Relaxed structures: Fm-3m TiN(100) on P63/mmc AuSn(10-11)

10 cells of TiN(100) on 3 of AuSn(10-11), with [021] along [1-10-1]; the film is strained by +0.6% and −2.9% in the plane and +0.6% along its normal. The learned potential PET-MAD placed the film on the substrate, for up to three pairs of terminations. DFT then relaxed up to 6 Å on each side of the interface, with the rest of the substrate held and the rest of the film rigid, and the same atoms of each slab alone.

The interface (24 Au, 60 N, 24 Sn and 60 Ti atoms), relaxed in r2SCAN+rVV10:
168
Lattice="-6.5014 -6.7296 0 6.5014 -6.7296 0 0 0 38.4" pbc="T T F"
Sn -4.331 -5.435 7.37
Sn 0.004 -5.435 7.37
Sn 4.338 -5.435 7.37
Au 0.009 -10.283 7.678
Sn -2.158 -8.651 7.748
Sn 2.177 -8.651 7.748
Au -2.158 -3.554 7.678
Au 2.176 -3.554 7.678
Sn 0.009 -1.921 7.748
Au 0.001 -12.888 9.095
Au -2.167 -6.159 9.095
Au 2.168 -6.159 9.095
Sn 0.002 -10.399 10.476
Sn -2.165 -3.669 10.476
Sn 2.17 -3.669 10.476
Au -2.166 -8.562 10.659
Au 2.168 -8.562 10.659
Au 0.001 -1.832 10.659
Sn -4.332 -6.694 10.87
Sn 0.002 -6.694 10.87
Sn 4.337 -6.694 10.87
Au -2.167 -10.917 12.244
Au 2.167 -10.917 12.244
Au 0 -4.187 12.244
Sn -2.18 -8.371 13.539
Sn 2.204 -8.394 13.561
Sn 0.023 -1.667 13.589
Au -4.356 -6.506 13.824
Au 0.011 -6.524 13.805
Au 4.363 -6.527 13.778
Sn -0.014 -11.361 14.036
Sn 2.188 -4.652 14.043
Sn -2.174 -4.645 14.043
Au -0.003 -8.851 15.344
Au -4.267 -8.869 15.377
Au 4.364 -8.924 15.362
Sn 4.315 -6.289 16.574
Sn 0.057 -6.229 16.593
Sn -4.423 -6.034 16.558
Au -0.084 -11.075 16.97
Au 2.12 -4.465 16.994
Sn 2.236 -9.554 17.168
Sn 0.061 -2.597 17.211
Au -1.98 -4.361 17.348
Sn -2.252 -9.64 17.472
Au -2.237 -7.061 17.645
Au 2.142 -7.057 18.059
Au -0.003 -0.107 18.107
N 1.194 -3.493 20.348
N -0.104 -12.895 20.402
Ti -0.745 -10.876 20.41
N 1.198 -10.226 20.354
Ti 3.149 -9.572 20.421
Ti -3.346 -9.548 20.426
N -1.383 -8.875 20.384
Ti 0.546 -8.188 20.434
N -4.011 -7.543 20.39
N 2.511 -7.529 20.407
Ti -2.05 -6.861 20.407
Ti 4.442 -6.861 20.433
N -0.106 -6.173 20.371
Ti 1.83 -5.455 20.432
N -2.72 -4.85 20.386
N 3.806 -4.847 20.371
Ti -0.782 -4.172 20.403
N -1.424 -2.152 20.384
Ti 0.554 -1.529 20.431
Ti -4.646 -5.53 20.459
Ti -0.113 -12.92 22.513
N -0.751 -10.896 22.455
Ti 1.193 -10.219 22.508
N -3.354 -9.555 22.462
N 3.144 -9.554 22.459
Ti -1.401 -8.88 22.509
N 0.55 -8.198 22.456
Ti -4.001 -7.544 22.515
Ti 2.507 -7.528 22.514
N -2.055 -6.859 22.461
N 4.447 -6.857 22.459
Ti -0.11 -6.181 22.511
N -4.656 -5.517 22.463
N 1.847 -5.508 22.459
Ti -2.702 -4.838 22.517
Ti 3.804 -4.836 22.507
N -0.755 -4.166 22.451
Ti 1.192 -3.49 22.516
Ti -1.409 -2.152 22.509
N 0.545 -1.477 22.468
N -0.102 -12.914 24.635
Ti -0.752 -10.893 24.575
N 1.197 -10.223 24.638
Ti 3.147 -9.554 24.574
Ti -3.35 -9.55 24.575
N -1.402 -8.875 24.639
Ti 0.548 -8.202 24.571
N -4.003 -7.532 24.642
N 2.496 -7.531 24.636
Ti -2.053 -6.857 24.577
Ti 4.448 -6.856 24.577
N -0.104 -6.184 24.639
Ti -4.654 -5.514 24.572
Ti 1.843 -5.508 24.573
N -2.705 -4.842 24.642
N 3.798 -4.837 24.638
Ti -0.757 -4.17 24.573
N 1.196 -3.494 24.64
N -1.405 -2.15 24.641
Ti 0.547 -1.478 24.577
Ti -0.104 -12.914 26.75
N -0.753 -10.897 26.717
Ti 1.197 -10.222 26.75
N -3.353 -9.551 26.717
N 3.148 -9.551 26.717
Ti -1.404 -8.876 26.75
N 0.547 -8.205 26.717
Ti -4.005 -7.53 26.75
Ti 2.497 -7.53 26.75
N -2.053 -6.859 26.717
N 4.448 -6.859 26.717
Ti -0.104 -6.184 26.75
N -4.654 -5.513 26.717
N 1.848 -5.513 26.717
Ti -2.704 -4.838 26.75
Ti 3.797 -4.838 26.75
N -0.753 -4.167 26.717
Ti 1.197 -3.492 26.75
Ti -1.404 -2.146 26.75
N 0.547 -1.476 26.717
Ti -0.756 -10.897 28.835
Ti -3.356 -9.552 28.835
Ti 3.145 -9.552 28.835
Ti 0.544 -8.206 28.835
Ti -2.056 -6.86 28.835
Ti 4.445 -6.86 28.835
Ti -4.657 -5.514 28.835
Ti 1.845 -5.514 28.835
Ti -0.756 -4.168 28.835
Ti 0.545 -1.476 28.835
N -0.104 -12.917 28.857
N 1.196 -10.225 28.857
N -1.404 -8.879 28.857
N -4.005 -7.533 28.857
N 2.497 -7.533 28.857
N -0.104 -6.187 28.857
N -2.705 -4.841 28.857
N 3.797 -4.841 28.857
N 1.196 -3.495 28.857
N -1.404 -2.15 28.857
Ti -0.104 -12.917 30.85
Ti 1.196 -10.225 30.85
Ti -1.405 -8.879 30.85
Ti -4.005 -7.533 30.85
Ti 2.496 -7.533 30.85
Ti -0.104 -6.187 30.85
Ti -2.705 -4.841 30.85
Ti 3.796 -4.841 30.85
Ti 1.196 -3.495 30.85
Ti -1.405 -2.149 30.85
N -0.755 -10.896 31.046
N -3.355 -9.55 31.046
N 3.146 -9.55 31.046
N 0.546 -8.204 31.046
N -2.055 -6.858 31.046
N 4.447 -6.858 31.046
N -4.655 -5.512 31.046
N 1.846 -5.512 31.046
N -0.755 -4.166 31.046
N 0.546 -1.474 31.046

The strained slab of Fm-3m TiN(100) alone (60 N and 60 Ti atoms), relaxed in r2SCAN+rVV10:
120
Lattice="-6.5014 -6.7296 0 6.5014 -6.7296 0 0 0 24" pbc="T T F"
N -0.1 -12.904 6.647
N 1.2 -10.212 6.647
N -1.4 -8.866 6.647
N -4.001 -7.52 6.647
N 2.501 -7.52 6.647
N -0.1 -6.174 6.647
N -2.7 -4.828 6.647
N 3.801 -4.828 6.647
N 1.2 -3.482 6.647
N -1.4 -2.136 6.647
Ti -0.75 -10.885 6.831
Ti -3.35 -9.539 6.831
Ti 3.151 -9.539 6.831
Ti 0.55 -8.193 6.832
Ti -2.05 -6.847 6.831
Ti 4.451 -6.847 6.832
Ti -4.651 -5.501 6.832
Ti 1.851 -5.501 6.832
Ti -0.75 -4.155 6.831
Ti 0.55 -1.463 6.831
N -0.75 -10.884 8.815
N -3.35 -9.539 8.815
N 3.151 -9.539 8.815
N 0.551 -8.193 8.815
N -2.05 -6.847 8.815
N 4.451 -6.847 8.815
N -4.651 -5.501 8.815
N 1.851 -5.501 8.815
N -0.75 -4.155 8.815
N 0.551 -1.463 8.815
Ti -0.1 -12.903 8.862
Ti 1.201 -10.212 8.862
Ti -1.4 -8.866 8.861
Ti -4.001 -7.52 8.861
Ti 2.501 -7.52 8.862
Ti -0.1 -6.173 8.861
Ti -2.7 -4.828 8.861
Ti 3.801 -4.828 8.862
Ti 1.201 -3.482 8.862
Ti -1.4 -2.136 8.862
Ti -0.75 -10.885 10.908
Ti -3.35 -9.539 10.908
Ti 3.151 -9.539 10.908
Ti 0.551 -8.193 10.908
Ti -2.05 -6.847 10.908
Ti 4.452 -6.847 10.908
Ti -4.65 -5.501 10.908
Ti 1.851 -5.501 10.908
Ti -0.749 -4.155 10.908
Ti 0.551 -1.463 10.908
N -0.099 -12.904 10.976
N 1.201 -10.212 10.976
N -1.399 -8.866 10.976
N -4 -7.52 10.976
N 2.501 -7.52 10.976
N -0.099 -6.174 10.976
N -2.7 -4.828 10.976
N 3.801 -4.828 10.976
N 1.201 -3.482 10.976
N -1.4 -2.136 10.976
N -0.749 -10.885 13.048
N -3.349 -9.54 13.048
N 3.152 -9.54 13.048
N 0.551 -8.194 13.048
N -2.049 -6.848 13.048
N 4.452 -6.848 13.048
N -4.65 -5.502 13.048
N 1.852 -5.502 13.048
N -0.749 -4.156 13.048
N 0.551 -1.464 13.048
Ti -0.1 -12.902 13.08
Ti 1.201 -10.21 13.08
Ti -1.4 -8.864 13.08
Ti -4.001 -7.519 13.08
Ti 2.501 -7.519 13.08
Ti -0.1 -6.173 13.08
Ti -2.7 -4.827 13.08
Ti 3.801 -4.827 13.08
Ti 1.201 -3.481 13.08
Ti -1.4 -2.135 13.08
N -0.1 -12.905 15.187
Ti -0.752 -10.886 15.165
N 1.2 -10.213 15.187
Ti -3.352 -9.54 15.165
Ti 3.149 -9.54 15.165
N -1.4 -8.867 15.187
Ti 0.549 -8.194 15.165
N -4.001 -7.522 15.187
N 2.501 -7.522 15.187
Ti -2.052 -6.848 15.165
Ti 4.449 -6.848 15.165
N -0.1 -6.176 15.187
Ti -4.653 -5.502 15.165
Ti 1.849 -5.502 15.165
N -2.701 -4.83 15.187
N 3.801 -4.83 15.187
Ti -0.752 -4.156 15.165
N 1.2 -3.484 15.187
N -1.4 -2.138 15.187
Ti 0.549 -1.464 15.165
Ti -0.1 -12.905 17.18
Ti 1.2 -10.213 17.18
Ti -1.401 -8.867 17.18
Ti -4.001 -7.521 17.18
Ti 2.5 -7.521 17.18
Ti -0.1 -6.176 17.18
Ti -2.701 -4.83 17.18
Ti 3.8 -4.83 17.18
Ti 1.2 -3.484 17.18
Ti -1.401 -2.138 17.18
N -0.751 -10.884 17.376
N -3.351 -9.538 17.376
N 3.15 -9.538 17.376
N 0.55 -8.192 17.376
N -2.051 -6.846 17.376
N 4.45 -6.846 17.376
N -4.652 -5.5 17.376
N 1.85 -5.5 17.376
N -0.751 -4.155 17.376
N 0.55 -1.463 17.376

The interface (24 Au, 60 N, 24 Sn and 60 Ti atoms), relaxed in r2SCAN+rVV10:
168
Lattice="-6.5014 -6.7296 0 6.5014 -6.7296 0 0 0 38.4" pbc="T T F"
Au -4.337 -8.034 7.244
Au -0.002 -8.034 7.244
Au 4.332 -8.034 7.244
Sn -4.335 -5.537 8.037
Sn 0 -5.537 8.037
Sn 4.334 -5.537 8.037
Au 0 -10.588 8.352
Au -2.167 -3.858 8.352
Au 2.168 -3.858 8.352
Sn -2.168 -8.804 8.688
Sn 2.166 -8.804 8.688
Sn -0.001 -2.074 8.688
Au -0.004 -12.919 9.94
Au -2.171 -6.189 9.94
Au 2.163 -6.189 9.94
Sn 0.001 -10.412 11.268
Sn -2.166 -3.682 11.268
Sn 2.168 -3.682 11.268
Au -2.167 -8.571 11.486
Au 2.167 -8.571 11.486
Au 0 -1.841 11.486
Sn -4.335 -6.712 11.718
Sn -0.001 -6.712 11.718
Sn 4.333 -6.712 11.718
Au -2.167 -10.917 13.042
Au 2.167 -10.917 13.042
Au 0 -4.187 13.042
Sn -2.208 -8.309 14.294
Sn 2.203 -8.397 14.436
Sn -0.05 -1.659 14.394
Au 4.321 -6.553 14.687
Au -4.361 -6.438 14.708
Au -0.021 -6.438 14.662
Sn -0.036 -11.389 14.81
Sn 2.19 -4.671 14.755
Sn -2.177 -4.566 14.865
Au -4.323 -8.929 16.016
Au -0.078 -8.837 16.015
Au 4.373 -8.89 16.428
Sn -0.087 -6.364 17.532
Sn 4.533 -6.301 17.533
Au 0.111 -11.268 17.607
Sn -4.516 -6.582 17.625
Au -2.471 -4.8 17.637
Au 2.28 -4.83 17.581
Sn -2.187 -9.493 17.718
Sn 0.134 -2.965 17.735
Sn 2.017 -9.26 17.892
N 0.949 -12.402 20.543
N -1.665 -11.063 20.538
Ti 0.293 -10.408 20.539
N 2.262 -9.736 20.538
N -0.352 -8.372 20.513
Ti 1.581 -7.685 20.549
N -2.94 -7.024 20.526
N 3.535 -7.024 20.507
N 0.941 -5.667 20.528
Ti 2.886 -5 20.523
N -1.645 -4.311 20.538
N 2.244 -2.963 20.529
N -0.365 -1.605 20.516
Ti -2.303 -9.025 20.563
Ti 4.204 -9.034 20.614
Ti -4.904 -7.678 20.565
Ti -1.007 -6.34 20.551
Ti 5.493 -6.333 20.569
Ti -3.583 -5.009 20.555
Ti 0.311 -3.643 20.567
Ti -1.655 -11.05 22.646
N 0.291 -10.381 22.599
Ti 2.234 -9.716 22.645
N -2.307 -9.035 22.619
N 4.195 -9.032 22.61
Ti -0.358 -8.365 22.643
N -4.902 -7.687 22.609
N 1.594 -7.691 22.597
Ti 3.537 -6.997 22.645
N -1.003 -6.349 22.601
N 5.492 -6.343 22.605
Ti 0.943 -5.67 22.648
N -3.602 -5.001 22.603
N 2.893 -4.992 22.594
N 0.296 -3.646 22.619
Ti 2.251 -2.986 22.65
Ti -0.346 -1.626 22.65
Ti 0.945 -12.396 22.651
Ti -2.955 -7.021 22.652
Ti -1.647 -4.336 22.658
Ti 0.295 -10.382 24.723
Ti -2.305 -9.036 24.722
Ti 4.195 -9.033 24.712
Ti -4.91 -7.687 24.722
Ti 1.595 -7.691 24.719
Ti -1.002 -6.341 24.72
Ti 5.494 -6.342 24.718
Ti -3.604 -4.996 24.72
Ti 2.893 -5 24.721
Ti 0.294 -3.648 24.723
N 0.945 -12.399 24.784
N -1.658 -11.055 24.783
N 2.246 -9.709 24.779
N -0.354 -8.362 24.781
N -2.956 -7.014 24.784
N 3.543 -7.016 24.78
N 0.945 -5.669 24.782
N -1.656 -4.322 24.786
N 2.244 -2.977 24.784
N -0.357 -1.63 24.783
Ti 0.945 -12.398 26.895
Ti -1.656 -11.052 26.895
N 0.295 -10.381 26.863
Ti 2.245 -9.706 26.895
N -2.305 -9.035 26.863
N 4.196 -9.035 26.863
Ti -0.356 -8.36 26.895
N -4.906 -7.689 26.863
N 1.596 -7.689 26.863
Ti -2.956 -7.014 26.895
Ti 3.545 -7.014 26.895
N -1.005 -6.343 26.863
N 5.497 -6.343 26.863
Ti 0.945 -5.668 26.895
N -3.606 -4.997 26.863
N 2.896 -4.997 26.863
Ti -1.656 -4.322 26.895
N 0.295 -3.651 26.863
Ti 2.245 -2.976 26.895
Ti -0.356 -1.63 26.895
N 0.944 -12.401 29.002
N -1.656 -11.055 29.002
Ti 0.292 -10.381 28.98
N 2.245 -9.709 29.002
Ti -2.308 -9.035 28.98
Ti 4.193 -9.035 28.98
N -0.356 -8.363 29.002
Ti -4.909 -7.689 28.98
Ti 1.593 -7.689 28.98
N -2.957 -7.017 29.002
N 3.545 -7.017 29.002
Ti -1.008 -6.343 28.98
Ti 5.494 -6.343 28.98
N 0.944 -5.671 29.002
Ti -3.608 -4.997 28.98
Ti 2.893 -4.997 28.98
N -1.656 -4.325 29.002
Ti 0.292 -3.652 28.98
N 2.245 -2.979 29.002
N -0.356 -1.633 29.002
Ti 0.944 -12.4 30.995
Ti -1.657 -11.055 30.995
Ti 2.244 -9.709 30.995
Ti -0.356 -8.363 30.995
Ti -2.957 -7.017 30.995
Ti 3.544 -7.017 30.995
Ti 0.944 -5.671 30.995
Ti -1.657 -4.325 30.995
Ti 2.244 -2.979 30.995
Ti -0.356 -1.633 30.995
N 0.294 -10.38 31.191
N -2.307 -9.034 31.191
N 4.194 -9.034 31.191
N -4.907 -7.688 31.191
N 1.594 -7.688 31.191
N -1.007 -6.342 31.191
N 5.495 -6.342 31.191
N -3.607 -4.996 31.191
N 2.894 -4.996 31.191
N 0.294 -3.65 31.191
